Relaxed point defects in BaIn2Se4 (Fddd)

Each is one defect in a periodic cell, named by the atoms that it adds and removes. Nearby atoms may have rearranged, and its site needn't be the most stable one. Unless it was free, the lattice is the bulk crystal's, which may come from another functional.

Cr in place of one In atom (Ba8CrIn15Se32, charge +1, atomic moments summing to 1.9 μB), relaxed in r2SCAN+rVV10:
56
Lattice="-6.8197 11.2646 0 -6.8197 -11.2646 0 -6.8197 0 11.3838" pbc="T T T"
In -8.527 -5.895 0.013
Se -7.04 -3.723 0.023
Se -10.015 -1.931 0.017
In -12.468 -1.238 0.011
In -8.52 0.238 0.003
In -1.181 1.217 0.001
Se -10.283 2.075 0
In -5.098 5.897 0.001
Se -6.756 -7.722 0.054
Se -10.232 -5.631 1.991
Se -13.663 -0.012 1.992
Se -6.814 -0.01 1.977
Se -10.223 5.613 1.962
Ba -11.895 2.771 2.819
Ba -5.13 2.821 2.833
Ba -8.562 8.442 2.794
Ba -8.553 -2.804 2.865
Se -10.217 -0.023 3.712
Se -3.42 -0.006 3.719
Se -6.856 5.652 3.734
Se -6.624 -5.451 3.832
Se -10.415 -7.488 5.716
In -7.971 -6.771 5.695
In -11.98 -5.356 5.71
Se -10.185 -3.552 5.718
Se -6.789 -2.226 5.717
Se -13.91 -1.897 5.665
In -11.436 -1.248 5.684
In -5.072 -0.271 5.707
In -15.344 0.307 5.678
In -9.057 1.204 5.701
Se -6.589 1.855 5.72
Se -13.59 2.166 5.66
Se -10.306 3.499 5.662
In -8.573 5.344 5.674
Cr -12.568 6.936 5.692
Se -10.295 7.436 5.668
Se -13.717 -5.637 7.649
Se -13.432 5.812 7.558
Se -17.024 0.013 7.666
Se -10.256 -0.025 7.672
Ba -15.374 -2.821 8.543
Ba -11.904 2.784 8.505
Ba -11.946 -8.442 8.599
Ba -8.548 -2.792 8.566
Se -10.219 -5.633 9.367
Se -13.65 -0.01 9.408
Se -6.801 -0.005 9.399
Se -10.21 5.61 9.419
Se -13.408 3.724 11.325
In -11.403 -4.412 11.362
Se -10.173 -2.087 11.366
In -11.944 -0.258 11.378
Se -10.452 1.914 11.37
In -15.867 4.396 11.362
Se -13.709 7.706 11.368

Cr in place of one In atom (Ba8CrIn15Se32, charge -1, atomic moments summing to 3.3 μB), loosely relaxed in r2SCAN+rVV10:
56
Lattice="-6.8197 11.2646 0 -6.8197 -11.2646 0 -6.8197 0 11.3838" pbc="T T T"
Se -6.764 -7.719 0.036
In -8.529 -5.879 0.034
Se -7.047 -3.703 0.009
In -12.456 -1.235 0.036
In -8.525 0.242 0.012
Se -10.294 2.081 0.042
Se -10.002 -1.936 0.051
Se -10.253 -5.613 1.985
Se -13.669 0 1.998
Se -6.79 -0.008 1.959
Se -10.23 5.628 1.96
Ba -5.115 2.826 2.85
Ba -8.591 8.443 2.846
Ba -11.957 2.85 2.887
Ba -8.454 -2.836 2.955
Se -10.2 0.004 3.705
Se -3.426 0.018 3.72
Se -6.821 5.647 3.719
Se -6.817 -5.619 3.763
Se -10.465 -7.543 5.722
In -8.004 -6.829 5.7
In -11.966 -5.382 5.708
Se -10.193 -3.551 5.717
Se -6.815 -2.133 5.706
Se -13.855 -1.919 5.667
In -11.405 -1.213 5.683
In -5.132 -0.266 5.704
In -15.354 0.242 5.682
In -9.014 1.214 5.698
Se -6.574 1.942 5.72
Se -13.604 2.079 5.665
Se -10.253 3.523 5.664
In -8.584 5.464 5.677
Cr -12.509 6.825 5.665
Se -10.118 7.549 5.672
Se -13.572 5.648 7.6
Se -13.68 -5.64 7.666
Se -17.036 0.028 7.667
Se -10.23 -0.006 7.677
Ba -11.953 2.845 8.443
Ba -15.406 -2.828 8.491
Ba -8.444 -2.844 8.47
Ba -11.938 -8.438 8.588
Se -10.226 -5.631 9.378
Se -13.666 0.002 9.402
Se -6.785 -0.005 9.416
Se -10.213 5.615 9.433
Se -10.156 -2.088 11.323
In -11.933 -0.259 11.346
Se -10.456 1.922 11.337
Se -13.416 3.708 11.349
In -11.412 -4.403 11.356
In -8.004 1.219 11.382
In -15.87 4.404 11.367
In -11.939 5.891 11.382
Se -13.716 7.718 11.382

Cr in place of one In atom (Ba8CrIn15Se32, charge -3, atomic moments summing to 3.3 μB), loosely relaxed in r2SCAN+rVV10:
56
Lattice="-6.8197 11.2646 0 -6.8197 -11.2646 0 -6.8197 0 11.3838" pbc="T T T"
In -12.492 -1.14 0.044
In -8.544 0.252 0.03
In -1.225 1.267 0.027
Se -6.575 3.693 0.005
Se -6.865 7.749 0.001
Se -6.803 -7.683 0.07
In -8.511 -5.745 0.128
Se -7.204 -3.528 0.14
Se -10.071 -1.901 0.066
Se -10.323 2.078 0.097
Se -6.782 -0.034 1.944
Se -10.331 -5.608 2.019
Se -13.722 0.041 2.031
Se -10.12 5.543 1.955
Ba -8.708 8.417 2.717
Ba -5.15 2.831 2.833
Ba -12.018 2.988 2.944
Ba -8.566 -2.821 2.964
Se -10.275 0.049 3.727
Se -3.41 0.054 3.733
Se -6.82 5.689 3.739
Se -7.133 -5.663 3.904
Cr -12.424 6.887 5.42
Se -10.469 -7.553 5.644
Se -6.811 -2.099 5.601
Se -13.886 -1.893 5.647
In -11.953 -5.414 5.718
In -11.442 -1.188 5.726
In -5.136 -0.229 5.688
In -15.348 0.287 5.721
In -9.026 1.223 5.699
Se -6.589 1.967 5.738
Se -10.246 3.541 5.731
In -8.585 5.495 5.675
Se -10.052 7.627 5.681
Se -10.231 -3.523 5.781
Se -13.648 2.163 5.793
In -8.043 -6.706 6.187
Se -13.015 5.778 7.554
Se -13.676 -5.608 7.687
Se -17.071 0.03 7.675
Se -10.191 -0.023 7.693
Ba -8.352 -2.938 8.474
Ba -11.927 2.812 8.525
Ba -11.878 -8.352 8.622
Ba -15.402 -2.821 8.565
Se -9.513 -6.137 8.822
Se -13.69 -0.002 9.417
Se -6.834 0.059 9.417
Se -10.152 5.578 9.476
In -11.658 -4.861 10.897
Se -10.234 -2.292 11.188
In -11.917 -0.424 11.326
In -15.87 4.426 11.279
Se -10.518 1.836 11.373
In -11.942 5.88 11.364

Cr in place of one In atom (Ba8CrIn15Se32, charge -2, atomic moments summing to 3.9 μB), loosely relaxed in r2SCAN+rVV10:
56
Lattice="-6.8197 11.2646 0 -6.8197 -11.2646 0 -6.8197 0 11.3838" pbc="T T T"
Se -6.765 -7.731 0.001
Se -7.052 -3.694 0.004
In -12.461 -1.244 0.047
In -8.533 0.252 0.024
Se -6.597 3.689 0.002
In -9.047 4.422 0.016
Se -6.905 7.709 0.013
In -8.521 -5.88 0.061
Se -10.001 -1.932 0.063
Se -10.302 2.089 0.058
Se -10.27 -5.603 1.98
Se -13.689 -0.003 1.995
Se -6.788 0.002 1.966
Se -10.256 5.642 1.99
Ba -5.086 2.833 2.882
Ba -12 2.87 2.893
Ba -8.614 8.431 2.879
Ba -8.42 -2.849 2.979
Se -6.939 -5.704 3.598
Se -10.209 0.008 3.701
Se -3.428 0.014 3.729
Se -6.792 5.637 3.721
Cr -12.49 6.798 5.481
Se -10.425 -7.542 5.745
In -7.947 -6.775 5.698
In -11.944 -5.405 5.719
Se -10.204 -3.542 5.721
Se -6.837 -2.142 5.699
Se -13.85 -1.913 5.674
In -11.405 -1.192 5.695
In -5.154 -0.292 5.706
In -15.357 0.249 5.69
In -9.02 1.229 5.694
Se -6.569 1.941 5.725
Se -13.597 2.072 5.677
Se -10.25 3.544 5.654
In -8.573 5.494 5.681
Se -10.089 7.559 5.686
Se -13.542 5.647 7.625
Se -13.658 -5.652 7.675
Se -17.042 0.018 7.669
Se -10.221 0.004 7.689
Ba -8.396 -2.884 8.445
Ba -11.978 2.879 8.435
Ba -15.423 -2.842 8.477
Ba -11.914 -8.439 8.577
Se -10.235 -5.622 9.405
Se -13.678 0.009 9.409
Se -6.773 -0.019 9.414
Se -10.199 5.607 9.44
Se -10.153 -2.075 11.319
In -11.938 -0.251 11.347
Se -10.465 1.933 11.337
In -11.416 -4.388 11.376
In -8.013 1.212 11.366
In -11.948 5.875 11.373

Cr in place of one In atom (Ba8CrIn15Se32, atomic moments summing to 2.6 μB), loosely relaxed in r2SCAN+rVV10:
56
Lattice="-6.8197 11.2646 0 -6.8197 -11.2646 0 -6.8197 0 11.3838" pbc="T T T"
Se -6.77 -7.718 0.045
In -8.535 -5.882 0.022
Se -7.046 -3.711 0.025
Se -10.005 -1.932 0.049
In -12.459 -1.234 0.022
In -8.525 0.244 0.015
Se -10.294 2.079 0.027
Se -10.251 -5.619 1.986
Se -13.66 0 1.992
Se -6.797 -0.014 1.97
Se -10.23 5.629 1.963
Ba -5.141 2.822 2.84
Ba -8.569 8.46 2.807
Ba -8.489 -2.823 2.926
Ba -11.939 2.823 2.854
Se -10.197 0.003 3.71
Se -3.412 0.021 3.717
Se -6.848 5.659 3.721
Se -6.77 -5.558 3.834
Se -10.499 -7.537 5.718
In -8.049 -6.841 5.697
In -11.988 -5.362 5.709
Se -10.189 -3.554 5.717
Se -6.678 -2.308 5.72
Se -13.858 -1.912 5.664
In -11.407 -1.224 5.682
In -5.076 -0.308 5.707
In -15.335 0.259 5.678
In -9.056 1.247 5.702
Se -6.582 1.847 5.721
Se -13.6 2.113 5.661
Se -10.29 3.562 5.664
In -8.592 5.469 5.672
Cr -12.434 6.789 5.681
Se -10.149 7.591 5.669
Se -13.563 5.709 7.545
Se -13.711 -5.632 7.66
Se -17.015 0.036 7.668
Se -10.236 -0.002 7.675
Ba -15.379 -2.807 8.528
Ba -8.489 -2.823 8.507
Ba -11.945 2.826 8.471
Ba -11.957 -8.443 8.596
Se -10.233 -5.633 9.372
Se -13.662 0.006 9.411
Se -6.794 -0.008 9.406
Se -10.216 5.622 9.422
Se -10.164 -2.086 11.329
Se -13.42 3.719 11.334
In -11.41 -4.404 11.359
In -11.937 -0.258 11.361
In -8.007 1.216 11.382
Se -10.458 1.922 11.351
In -15.877 4.402 11.365
In -11.933 5.896 11.379
Se -13.713 7.716 11.366

Cr in place of one In atom (Ba8CrIn15Se32, charge +2, atomic moments summing to 1.1 μB), loosely relaxed in r2SCAN+rVV10:
56
Lattice="-6.8197 11.2646 0 -6.8197 -11.2646 0 -6.8197 0 11.3838" pbc="T T T"
Se -6.754 -7.723 0.046
Se -7.043 -3.728 0.021
Se -10.015 -1.93 0.003
In -5.122 -0.259 0.01
In -8.513 0.235 0.014
Se -10.279 2.069 0
Se -10.219 -5.639 1.971
Se -13.66 -0.02 1.981
Se -6.813 -0.022 1.992
Se -10.246 5.62 1.984
Ba -8.584 -2.8 2.842
Ba -11.888 2.737 2.8
Ba -5.129 2.817 2.827
Ba -8.55 8.443 2.793
Se -10.221 -0.035 3.713
Se -3.411 -0.009 3.721
Se -6.859 5.657 3.733
Se -6.567 -5.402 3.866
Se -10.413 -7.484 5.712
In -7.966 -6.797 5.689
In -11.976 -5.347 5.709
Se -10.171 -3.559 5.719
Se -6.801 -2.184 5.709
Se -13.916 -1.907 5.664
In -11.439 -1.263 5.683
In -5.051 -0.212 5.71
In -15.331 0.304 5.679
In -9.067 1.196 5.699
Se -6.604 1.877 5.721
Se -13.571 2.168 5.662
Se -10.33 3.487 5.659
In -8.538 5.258 5.674
Cr -12.627 7.011 5.698
Se -10.392 7.363 5.693
Se -13.391 5.858 7.526
Se -13.72 -5.633 7.649
Se -17.014 0.014 7.669
Se -10.264 -0.032 7.669
Ba -15.349 -2.812 8.547
Ba -11.89 2.763 8.524
Ba -11.94 -8.441 8.603
Ba -8.571 -2.775 8.584
Se -10.201 -5.632 9.383
Se -13.643 -0.01 9.419
Se -6.801 -0.007 9.384
Se -10.232 5.624 9.399
Se -13.41 3.727 11.33
In -15.343 -5.902 11.371
In -11.402 -4.404 11.367
Se -10.17 -2.086 11.378
In -19.289 -1.24 11.378
In -7.997 1.215 11.376
Se -10.448 1.912 11.376
In -15.87 4.385 11.382
In -11.924 5.902 11.381
Se -13.718 7.705 11.365
